Relaxed structures: amorphous As27Sb20Se53

A learned potential made each cell by melting and quenching, and DFT then relaxed it at 0 K.

A cell of the glass, with its volume free (As26Sb20Se52), relaxed in r2SCAN+rVV10:
98
Lattice="14.2703 0 0 0 14.2703 0 0 0 14.2703" pbc="T T T"
Se 7.694 1.005 0.127
As 4.777 5.585 0.091
As 4.481 8.141 0.087
Se 2.147 8.881 0.06
As 7.395 9.91 0.125
Se 9.134 11.633 0.078
Se 1.805 5.426 0.945
As 12.964 6.124 0.977
Se 5.367 11.034 0.956
As 0.406 2.608 1.07
Se 10.558 6.317 1.226
Se 12.775 10.193 1.673
Sb 0.793 11.599 1.803
Sb 11.559 13.025 1.92
Sb 5.237 13.975 1.853
As 1.68 7.571 2.124
Se 10.781 1.396 2.187
Se 8.105 9.13 2.324
Se 5 5.617 2.497
As 4.165 7.873 2.545
Se 3.132 13.08 3.152
Se 13.799 13.47 3.227
Se 5.012 1.852 3.432
Sb 6.136 10.389 3.422
Sb 13.539 2.257 3.511
Sb 10.473 5.107 3.572
Se 6.917 12.957 3.675
Sb 7.518 2.246 3.788
Se 13.061 4.91 3.767
As 13.18 9.48 3.949
Se 1.262 10.167 3.921
Se 10.326 11.903 3.936
Se 1.694 2.764 4.485
Se 1.427 6.769 5.054
Se 10.467 7.217 5.103
As 12.342 11.534 5.205
Sb 4.477 13.33 5.428
Se 7.167 4.257 5.459
Sb 7.913 7.342 5.561
Se 7.827 0.896 6.009
As 10.99 0.868 6.055
As 3.484 7.051 6.204
Se 7.761 9.929 6.155
Se 3.877 10.84 6.199
Sb 0.863 4.402 6.309
As 10.648 3.319 6.513
Se 13.33 0.879 6.683
Se 2.115 13.888 6.902
Se 3.42 4.775 7.102
As 11.284 10.172 7.05
As 8.275 2.985 7.233
Se 0.317 10.442 7.239
As 9.29 11.597 7.23
Se 7.825 6.275 7.932
As 2.315 11.619 7.915
Se 10.293 0.062 8.222
As 5.024 1.903 8.165
As 2.676 8.287 8.303
Se 5.709 12.786 8.317
As 12.793 11.542 8.518
Se 11.64 3.567 8.677
Se 1.314 2.603 8.829
Se 0.827 6.89 8.887
As 9.317 7.911 8.904
As 2.88 0.836 8.956
Sb 12.575 1.181 9.132
As 6.609 0.444 9.435
Se 11.34 6.824 9.464
Sb 6.519 10.477 9.451
Sb 2.755 5.179 9.719
Se 4.358 7.287 9.699
Se 8.977 11.275 9.657
Se 5.263 3.581 9.859
Se 0.58 13.138 10.419
Se 12.4 10.196 10.457
As 8.011 8.121 11.014
Se 8.69 4.456 11.134
Sb 3.371 11.961 11.055
Se 1.985 9.75 11.216
Se 5.358 0.238 11.512
As 6.915 5.955 11.584
Sb 10.87 5.827 11.815
Se 5.762 10.981 11.866
Sb 14.224 11.224 11.997
Se 14.212 4.019 12.173
Sb 1.889 0.803 12.444
Sb 5.596 2.63 12.465
Se 9.758 8.079 12.591
Sb 8.408 13.434 12.623
Se 10.798 0.302 12.729
Sb 1.225 6.29 12.787
Se 13.226 7.491 13.194
Se 2.886 12.861 13.448
Se 3.457 2.446 13.884
Se 7.101 6.257 13.972
Se 14.181 0.569 14.145
As 12.856 3.791 14.145
As 9.979 1.997 14.256

A cell of the glass, with its volume free (As28Sb20Se54), relaxed in r2SCAN+rVV10:
102
Lattice="14.4456 0 0 0 14.4456 0 0 0 14.4456" pbc="T T T"
Se 12.845 7.179 0.104
As 5.808 8.927 0.182
Se 5.81 6.524 0.255
As 2.99 12.215 0.526
Sb 11.382 4.331 0.626
Se 2.189 7.453 0.726
Se 5.443 12.386 0.671
Se 14.101 12.528 0.696
As 1.116 9.632 0.937
Se 10.535 13.272 1.21
Se 3.43 3.408 1.271
As 10.923 7.965 1.422
Se 10.136 2.296 1.581
Se 13.795 3.826 1.574
Sb 12.209 0.746 1.806
Sb 4.449 1.082 1.836
As 7.558 6.74 1.912
As 11.878 10.179 1.967
Se 8.266 10.741 2.07
As 4.852 9.301 2.489
Se 7.494 4.458 2.551
As 1.915 6.151 2.703
Sb 13.669 6.223 2.665
Se 14.031 9.37 2.828
As 6.122 11.446 2.89
Se 2.9 12.206 2.96
Sb 4.928 4.41 3.184
Sb 9.779 12.352 3.531
Se 1.52 0.921 3.557
Se 6.215 7.75 3.698
Se 8.041 14.226 3.831
Se 5.629 2.034 3.976
Sb 0.614 12.936 3.955
Se 12.154 0.541 4.426
Se 11.464 4.411 4.43
Se 2.28 7.74 4.453
Se 2.458 3.893 4.967
Sb 0.092 2.503 5.05
As 10.459 2.276 5.195
Se 12.029 9.784 5.822
Se 7.355 10.79 5.815
Se 4.747 13.698 5.964
As 10.44 5.808 6.118
Se 1.616 11.805 6.104
As 2.455 5.99 6.182
Sb 7.397 13.432 6.3
As 5.126 10.113 6.446
Se 8.681 4.184 6.708
Se 0.12 6.121 6.679
Se 11.678 2.041 7.229
Se 0.713 1.287 7.294
Se 7.31 7.265 7.307
Se 10.438 12.804 7.261
Sb 3.234 1.898 7.41
Sb 10.419 10.128 7.727
As 4.341 12.127 7.72
As 14.271 12.055 7.738
As 13.968 9.602 7.841
Sb 5.594 5.398 8.114
Se 11.745 5.778 8.161
Se 8.173 1.273 8.547
As 6.01 8.935 8.463
Sb 14.186 4.516 8.709
Sb 9.955 3.258 8.816
Se 2.817 4.189 8.817
Se 4.176 7.416 8.956
Se 6.415 12.395 9.092
Sb 9.637 13.776 9.524
Se 3.122 0.437 9.571
Se 1.543 9.564 9.571
Se 12.295 9.995 9.571
As 1.56 11.908 9.628
Se 9.32 6.81 9.762
Se 11.785 0.783 10.205
Se 6.534 4.516 10.416
Se 14.405 6.414 10.431
Sb 5.538 14.362 10.64
Se 8.685 9.991 11.067
Sb 3.466 3.24 11.232
Sb 7.199 6.917 11.327
As 5.264 10.584 11.471
As 10.848 6.831 11.594
Se 0.957 2.704 11.787
Se 0.379 11.802 11.859
Se 4.118 12.623 12
Se 3.263 5.595 12.298
As 10.613 9.254 12.323
Se 7.871 13.252 12.301
Se 8.741 1.96 12.507
Se 11.993 3.625 12.611
Sb 0.726 5.151 12.62
Sb 11.195 1.159 12.711
As 7.363 10.971 12.896
Se 3.997 9.225 13.081
As 9.029 6.157 13.186
As 0.225 13.819 13.162
As 14.006 9.172 13.503
As 12.429 11.008 14.135
Se 2.318 0.049 14.226
As 7.821 0.488 14.175
Se 5.868 1.832 14.159
As 9.196 8.451 14.178

A cell of the glass, with its volume free (As26Sb20Se52), relaxed in r2SCAN+rVV10:
98
Lattice="14.2393 0 0 0 14.2393 0 0 0 14.2393" pbc="T T T"
As 7.854 1.915 0.041
Se 11.966 0.964 0.18
As 0.409 7.652 0.315
Se 1.111 12.013 0.252
As 6.676 13.981 0.416
As 6.301 9.669 0.462
Se 1.615 2.881 1.159
Sb 3.1 5.015 1.302
Se 12.411 6.961 1.286
Se 7.61 6.688 1.479
Se 5.204 3.596 1.823
Se 9.905 11.863 1.865
Sb 3.696 1.469 2.043
Sb 5.304 7.772 2.01
As 9.692 4.239 2.138
Se 8.941 1.951 2.163
As 12.477 9.327 2.16
As 10.032 9.576 2.641
Se 6.43 0.107 2.845
Se 11.912 3.496 2.822
As 5.033 12.359 2.932
Se 0.669 0.112 3.004
Se 2.404 10.372 3.052
As 7.016 10.801 3.14
Sb 0.194 11.855 3.452
Se 2.334 6.011 3.642
Sb 12.843 5.734 3.771
As 9.719 13.139 3.906
Se 5.736 9.11 4.265
Se 6.97 5.58 4.418
Se 13.137 8.865 4.43
As 9.127 4.528 4.558
Se 10.491 6.556 4.572
Se 3.706 2.172 4.83
Se 11.676 12.388 5.123
Sb 10.809 9.933 5.223
Se 8.153 11.748 5.167
Se 4.408 12.694 5.197
Se 0.157 3.187 5.258
As 2.968 10.651 5.361
Sb 1.426 0.886 5.547
Sb 2.463 4.34 5.655
Se 0.877 11.732 5.996
Sb 5.966 5.072 6.832
Sb 10.511 0.825 6.936
Se 4.657 7.357 7.099
Se 7.494 2.092 7.264
Se 13.051 0.354 7.564
Sb 7.151 9.108 7.586
Se 10.955 3.259 7.686
Se 12.72 5.855 7.662
As 0.543 8.334 7.7
Se 8.266 5.65 7.896
Sb 10.972 7.846 7.964
Se 12.834 9.726 8.13
Se 2.204 2.082 8.16
Se 9.395 10.548 8.243
As 13.228 2.664 8.283
Se 5.426 10.965 8.308
As 3.779 0.338 8.373
Sb 7.316 14.032 8.529
Se 1.756 5.345 9.11
Se 9.823 14.049 9.225
Se 2.113 9.275 9.293
Se 2.322 12.848 9.26
As 14.078 6.781 9.428
Sb 8.001 3.56 9.47
Sb 3.61 7.129 9.547
Se 5.456 4.14 9.856
As 7.176 8.531 10.236
As 5.088 9.874 10.442
Se 10.548 7.365 10.48
As 8.519 10.591 10.475
As 4.259 1.095 10.712
As 12.58 2.122 10.679
Se 6.662 0.638 10.915
Se 11.79 4.294 11.422
As 10.607 9.582 11.401
Se 13.541 13.19 11.417
As 3.18 13.2 11.481
Se 0.566 2.608 11.57
Se 5.876 11.503 12.049
Se 8.197 4.946 12.344
As 5.893 4.274 12.356
As 1.155 10.631 12.516
Se 9.703 12.866 12.641
Sb 10.002 1.191 12.66
Se 4.879 6.356 12.886
Sb 1.114 0.039 12.964
Se 0.949 5.905 13.002
Se 13.553 9.103 12.952
Sb 7.415 7.502 13.225
Se 2.99 9.105 13.159
Sb 13.491 3.934 13.43
Se 9.856 8.846 13.496
Sb 12.15 12.689 13.609
Se 4.59 0.561 13.814
As 4.357 10.928 13.924

A cell of the glass, with its volume free (As28Sb20Se54), relaxed in r2SCAN+rVV10:
102
Lattice="14.3987 0 0 0 14.3987 0 0 0 14.3987" pbc="T T T"
Se 7.538 4.339 0.254
Se 6.502 7.723 0.676
As 10.824 13.654 0.681
Se 2.528 12.839 0.885
Se 12.093 5.025 1.199
Se 12.231 1.149 1.295
Se 0.997 3.534 1.388
As 2.941 2.105 1.458
Se 4.933 10.632 1.504
As 0.639 9.87 1.574
Sb 10.5 3.023 1.844
As 0.648 13.939 1.94
As 6.944 5.796 2.064
Se 2.934 7.302 2.597
As 0.57 7.514 2.587
As 7.022 10.306 2.64
Se 13.061 10.816 2.643
Se 4.489 3.51 2.658
As 10.899 7.802 2.724
As 3.89 12.356 2.828
Se 5.752 13.952 2.834
Se 9.08 6.218 3.27
As 2.27 0.688 3.394
Sb 13.215 4.947 3.567
As 0.013 12.41 3.846
Se 9.918 9.687 3.905
Se 9.206 13.327 4.062
Se 7.851 2.83 4.25
Sb 2.792 4.939 4.201
As 6.986 12.391 4.185
Se 11.427 3.121 4.285
Se 6.063 8.834 4.318
As 0.727 2.17 4.663
As 12.554 13.85 4.686
Se 12.002 6.93 4.785
Se 2.395 9.807 4.794
As 0.264 8.561 4.869
Sb 8.332 8.18 5.31
Sb 5.519 2.799 5.487
Se 4.978 5.393 5.57
Se 14.169 0.53 6.165
Se 0.972 6.642 6.207
Se 2.232 2.998 6.279
Sb 9.029 3.926 6.304
Se 12.007 12.277 6.431
As 1.322 11.2 6.474
As 4.888 11.87 6.47
Se 2.779 13.048 6.523
Sb 9.53 13.043 6.659
Se 8.281 10.601 6.959
As 10.651 1.993 7.24
Sb 12.855 3.556 7.23
As 3.121 7.336 7.341
Se 6.007 13.721 7.551
Se 7.02 2.95 7.752
Sb 10.397 9.229 7.793
Se 11.701 5.798 8.116
As 2.481 9.703 8.256
Se 4.784 10.287 8.37
Se 6.982 6.916 8.504
Se 13.634 8.989 8.485
Se 2.965 6.141 9.257
As 9.826 2.105 9.549
Sb 13.792 6.567 9.524
Se 10.64 11.172 9.483
Se 13.63 2.851 9.591
Se 14.192 12.541 9.646
Sb 6.048 4.79 9.807
Sb 9.122 7.479 9.833
Se 3.071 13.419 9.991
Sb 5.656 12.879 10.075
Se 10.429 14.317 10.263
Sb 12.88 10.434 10.541
Se 6.478 0.961 10.607
As 11.532 3.631 10.644
As 1.847 9.638 10.688
Se 8.161 4.157 11.191
As 1.555 12.021 11.275
Sb 3.232 1.598 11.378
Se 8.064 9.287 11.435
Sb 12.713 0.387 11.517
Se 12.203 7.193 11.588
Se 5.587 6.77 11.838
Se 3.886 9.811 11.911
Se 3.321 4.007 12.629
Se 1.32 6.769 12.633
Sb 8.156 13.001 12.663
As 5.469 1.061 12.817
Se 11.803 2.537 12.754
As 10.044 9.804 12.835
Se 1.224 1.015 12.939
Sb 8.037 6.263 12.896
Sb 0.825 3.637 13.163
Se 12.241 12.867 13.251
Se 5.557 13.104 13.297
As 13.552 7.452 13.591
Se 13.978 9.827 13.793
As 4.672 6.321 14.019
Sb 2.896 8.383 13.964
Se 8.964 0.532 14.203
Se 10.406 7.953 14.223
Se 8.723 11.131 14.383

A cell of the glass, with its volume free (As26Sb20Se52), relaxed in r2SCAN+rVV10:
98
Lattice="14.3043 0 0 0 14.3043 0 0 0 14.3043" pbc="T T T"
Se 0.584 3 0.192
As 8.945 6.985 0.281
Se 10.149 10.61 0.277
Se 6.5 9.549 0.444
Se 8.605 0.161 0.899
Sb 5.817 5.536 0.99
As 0.107 12.023 1.033
As 0.589 5.292 1.1
Sb 3.304 0.683 1.177
Se 5.096 13.088 1.348
Se 5.9 3.003 1.496
As 2.158 8.493 1.499
As 8.68 9.167 1.496
Sb 11.089 13.828 1.509
Sb 8.726 2.706 1.602
Se 11.556 2.072 2.06
As 12.695 5.109 2.301
Se 9.283 5.842 2.409
As 1.022 10.364 2.648
Se 14.107 13.849 2.611
Se 12.758 7.445 2.862
Se 1.867 4.848 3.109
Sb 4.36 8.779 3.175
As 6.518 13.641 3.249
Se 4.889 6.178 3.327
Se 7.171 11.324 3.57
Se 2.82 11.636 3.658
As 8.013 7.325 3.911
Se 10.547 12.877 3.907
As 14.096 3.915 3.969
Se 8.777 2.483 4.23
As 0.041 7.554 4.686
Se 9.633 8.895 4.748
As 6.842 3.787 4.849
Sb 12.992 12.861 4.798
Se 4.142 1.307 4.872
As 4.956 13.395 5.143
As 1.827 1.097 5.508
Se 11.455 5.385 5.541
Se 3.308 8.515 5.54
As 2.091 10.614 5.721
Se 12.865 0.964 5.838
As 8.12 5.702 5.795
As 13.813 5.435 5.879
Sb 8.16 11.525 6.011
Se 3.15 4.512 6.162
Se 13.128 8.882 6.284
Se 6.08 6.757 6.506
Se 6.94 13.799 6.494
Sb 10.873 7.601 6.786
Sb 10.5 0.698 6.874
Se 6.612 2.789 7.054
Se 1.457 13.599 7.107
As 1.684 2.919 7.275
As 3.322 12.031 7.384
Se 6.264 10.477 7.475
Se 10.73 3.046 7.931
Sb 4.776 4.358 8.203
Sb 7.113 8.232 8.405
Se 10.806 10.32 8.537
Se 3.252 2.298 9
Se 2.089 10.658 8.976
Se 1.427 5.705 9.101
As 9.403 12.238 9.228
Se 10.994 14.016 9.251
Sb 8.648 2.645 9.384
Se 8.448 5.267 9.629
Se 11.963 6.741 9.601
Se 4.889 7.908 9.71
Sb 0.071 7.625 10.239
Se 0.214 13.265 10.52
Se 13.739 2.709 10.61
Sb 10.575 8.726 10.639
Se 6.585 14.219 10.72
Sb 2.468 12.093 11.119
Se 5.968 10.693 11.244
Sb 1.434 4.274 11.271
Se 5.808 3.621 11.426
Se 9.672 11.844 11.575
Se 12.627 9.928 11.728
As 5.768 7.101 11.794
As 7.964 4.712 11.934
As 0.278 0.864 11.989
Se 9.406 2.792 12.015
Se 0.027 6.243 12.436
As 7.171 9.04 12.475
Sb 7.314 12.516 12.493
As 3.449 7.338 12.626
Se 1.461 10.101 12.559
Sb 6.235 1.506 12.834
Se 3.645 1.206 12.936
Se 12.394 0.449 12.966
Se 11.098 6.931 13.586
Sb 12.341 2.887 13.901
As 3.397 9.514 13.898
Se 3.494 5.469 14.126
Sb 12.338 9.175 14.199
Se 1.86 13.175 14.183

A cell of the glass, with its volume free (As28Sb20Se54), relaxed in r2SCAN+rVV10:
102
Lattice="14.4603 0 0 0 14.4603 0 0 0 14.4603" pbc="T T T"
Se 1.495 8.121 0.43
As 8.762 2.392 0.499
Se 2.728 1.929 0.574
Se 5.231 8.798 0.926
Se 4.67 13.721 0.928
As 12.937 5.76 0.954
Sb 0.342 1.085 1.168
Se 9.214 10.283 1.221
Sb 0.358 10.329 1.28
As 6.492 12.132 1.296
As 8.996 4.703 1.502
Se 4.759 5.614 1.504
Se 12.306 12.327 1.906
As 6.506 7.142 2.093
Se 11.896 7.579 2.152
As 5.438 3.605 2.649
Se 2.705 10.703 2.647
As 3.07 2.816 2.729
As 13.964 3.237 2.696
Se 1.468 4.611 2.787
Se 10.745 0.897 3.085
Sb 10.154 11.771 3.237
Se 1.662 13.975 3.422
Se 7.081 12.862 3.547
As 10.383 4.61 3.563
As 13.006 0.241 3.761
Sb 2.465 8.433 3.859
As 13.342 6.924 4.036
Se 14.337 9.092 4.121
Se 5.577 8.221 4.166
Se 10.229 9.38 4.423
Se 7.894 2.018 4.54
Sb 4.613 12.827 4.716
As 10.238 2.464 4.794
Se 13.682 2.313 4.933
Se 5.101 4.311 4.945
Sb 2.332 1.389 5.047
Se 8.774 5.648 4.979
Se 4.897 0.856 5.305
Sb 0.444 12.022 5.51
Sb 7.447 10.393 5.664
Se 12.694 13.391 5.749
As 7.312 3.884 5.893
Se 2.308 5.903 6.136
As 5.945 6.997 6.245
Se 12.24 6.969 6.177
Se 3.058 9.469 6.197
Sb 11.784 9.529 6.523
Se 9.336 12.029 6.542
Se 2.253 13.365 6.819
Se 5.612 11.869 6.951
As 3.687 7.478 7.369
Se 10.158 0.635 7.551
Se 7.067 8.646 7.621
Sb 7.689 13.634 7.761
Sb 0.624 4.876 7.875
Se 14.306 11.053 7.995
Se 1.425 2.409 8.276
As 10.085 2.899 8.393
As 10.17 8.937 8.643
As 1.964 11.833 8.793
Sb 3.922 2.69 9.066
Se 4.591 0.194 9.447
Se 9.442 5.924 9.709
As 8.074 2.403 9.814
Se 12.182 8.262 9.832
As 10.154 11.181 9.812
Se 11.965 2.622 9.889
Se 1.927 5.931 9.865
Se 7.906 12.095 9.876
Sb 11.295 0.112 10.13
Se 5.987 5.35 10.103
Se 1.055 13.533 10.275
Se 1.491 9.563 10.981
As 11.345 6.369 11.103
As 8.074 4.553 11.169
As 1.242 4.095 11.314
Se 4.55 11.776 11.326
Se 9.023 0.861 11.414
Se 5.045 8.574 11.391
Se 3.339 2.907 11.589
Sb 3.263 14.032 11.628
As 4.693 6.238 11.877
Se 9.505 10.142 11.923
Sb 14.216 11.357 11.94
As 3.266 10.108 12.547
Se 12.449 14.117 12.537
As 10.252 2.95 12.975
Se 7.684 6.937 13.236
Sb 14.246 6.98 13.316
Sb 10.229 7.561 13.303
Sb 6.062 0.244 13.421
Se 1.668 5.159 13.408
Sb 6.876 9.391 13.368
Se 12.794 9.736 13.616
Se 13.741 2.812 13.778
Se 1.378 12.092 13.832
Se 6.585 2.779 13.977
Sb 10.86 11.564 14.033
As 11.871 1.383 14.116
As 10.804 5.095 14.344
Se 8.088 13.448 14.447
